Relaxed point defects in Ba2ZrO4 (I4/mmm)

Each is one defect in a periodic cell, named by the atoms that it adds and removes. Nearby atoms may have rearranged, and its site needn't be the most stable one. Unless it was free, the lattice is the bulk crystal's, which may come from another functional.

One interstitial F atom (Ba18FO36Zr9, charge -1), loosely relaxed in r2SCAN:
64
Lattice="-6.2947 -6.2947 -6.7371 -6.2947 6.2947 -6.7371 6.2947 -6.2947 -6.7371" pbc="T T T"
O -6.306 -6.272 -18.133
O -4.202 -8.373 -15.624
O -8.398 -4.176 -15.642
O -4.113 -4.186 -15.62
Ba -2.115 -10.469 -15.489
Ba -6.309 -6.248 -15.487
Ba -2.115 -6.245 -15.488
Ba -6.309 -2.109 -15.49
Ba -2.115 -2.11 -15.482
O -6.323 -4.182 -13.64
O -0.035 -10.475 -13.5
Zr -4.21 -8.374 -13.511
O -2.111 -8.395 -13.523
O -4.198 -6.28 -13.491
Zr -8.406 -4.178 -13.504
Zr -4.221 -4.178 -13.481
O -4.2 -2.079 -13.509
O -2.111 -4.183 -13.356
O -8.404 -2.097 -13.386
Ba -2.111 -6.345 -11.485
Ba -10.488 -2.073 -11.528
Ba -6.321 -2.08 -11.525
Ba -2.114 -2.023 -11.485
O -0.013 -8.379 -11.395
O -4.568 -4.169 -11.444
O 0.356 -4.176 -11.443
O -4.211 0.017 -11.402
O -8.398 0.103 -11.409
F -2.107 -4.185 -10.142
O 2.1 -6.27 -8.892
O -6.316 -2.077 -8.885
O -6.409 2.113 -8.879
O -2.114 -6.646 -8.845
Ba -4.272 -4.181 -8.794
Ba 0.053 -4.172 -8.795
O -2.107 -1.722 -8.842
Ba -4.205 0.043 -8.755
Ba -4.21 4.196 -8.754
O -2.106 -4.181 -6.932
O -4.193 2.116 -6.913
Zr -6.308 -6.277 -6.773
O -4.212 -6.26 -6.783
Zr -2.113 -6.287 -6.809
O -0.011 -6.263 -6.792
Zr 2.085 -6.278 -6.779
O 4.184 -6.26 -6.784
O 2.101 -4.18 -6.766
Zr -6.306 -2.082 -6.773
O -4.211 -2.102 -6.789
Zr -2.112 -2.072 -6.8
O -0.011 -2.099 -6.782
O -6.319 0.015 -6.763
O -6.32 4.216 -6.764
O -2.114 0.031 -6.656
Zr -6.295 2.116 -6.742
Ba -4.181 -4.179 -4.813
Ba -0.038 -4.183 -4.807
Ba 4.18 -4.18 -4.8
Ba -4.191 0.008 -4.797
Ba -0.034 0.02 -4.798
O -2.106 -2.169 -4.664
O 2.09 -2.093 -4.662
O -2.115 2.11 -4.647
O -0.024 0.014 -2.151

One interstitial F atom (Ba18FO36Zr9, charge +1), loosely relaxed in r2SCAN:
64
Lattice="-6.2947 -6.2947 -6.7371 -6.2947 6.2947 -6.7371 6.2947 -6.2947 -6.7371" pbc="T T T"
O -6.259 -6.279 -18.101
O -4.163 -8.32 -15.586
O -4.191 -4.183 -15.564
Ba -2.044 -10.47 -15.484
Ba -6.28 -6.299 -15.462
Ba -2.049 -6.3 -15.464
O -8.183 -4.18 -15.539
Ba -10.455 -2.06 -15.465
Ba -6.276 -2.061 -15.456
Ba -2.05 -2.061 -15.465
Zr -4.059 -4.18 -13.552
Zr -4.15 -8.381 -13.488
O -2.061 -8.388 -13.479
O -6.293 -4.186 -13.538
O -2.044 -4.189 -13.537
O -4.14 -6.258 -13.412
O -8.379 -2.079 -13.447
O -4.134 -2.102 -13.417
O -5.675 -4.181 -12.196
Ba -2.056 -10.476 -11.479
Ba -1.975 -6.35 -11.496
Ba -10.473 -2.063 -11.479
Ba -1.971 -2.006 -11.489
O 0.029 -8.368 -11.364
O 0.092 -4.182 -11.398
Ba -6.326 -1.828 -11.442
O -8.375 0.059 -11.376
O -4.185 0.059 -11.367
F -3.459 -4.175 -11.158
O -6.251 -6.284 -8.851
O -2.069 -6.334 -8.865
O 2.135 -6.328 -8.851
O -6.249 -2.073 -8.853
O -2.068 -2.017 -8.861
O -6.3 2.12 -8.882
Ba -4.184 -4.181 -8.684
Ba 0.035 -4.175 -8.739
Ba -4.158 -0.002 -8.724
O -4.183 2.116 -6.883
Zr -2.076 -6.274 -6.769
O 0.031 -6.252 -6.759
Zr 2.144 -6.273 -6.753
O -4.167 -6.249 -6.757
O -2.093 -4.18 -6.81
O 2.149 -4.18 -6.798
O -4.167 -2.115 -6.758
Zr -2.076 -2.088 -6.766
O 0.03 -2.106 -6.757
O -6.248 0.013 -6.755
Zr -6.258 2.115 -6.77
O -6.254 4.217 -6.752
Zr -6.258 -6.27 -6.737
O 4.234 -6.265 -6.741
O -6.262 -4.179 -6.737
Zr -6.258 -2.088 -6.739
O -2.086 0.014 -6.705
Zr -2.18 2.116 -6.698
Ba -4.154 -4.179 -4.754
Ba 0.037 -4.176 -4.777
Ba -0.028 -0.241 -4.701
Ba -4.179 -0.008 -4.746
O -2.077 -2.12 -4.638
O 2.114 -2.129 -4.629
O -2.262 2.114 -4.635
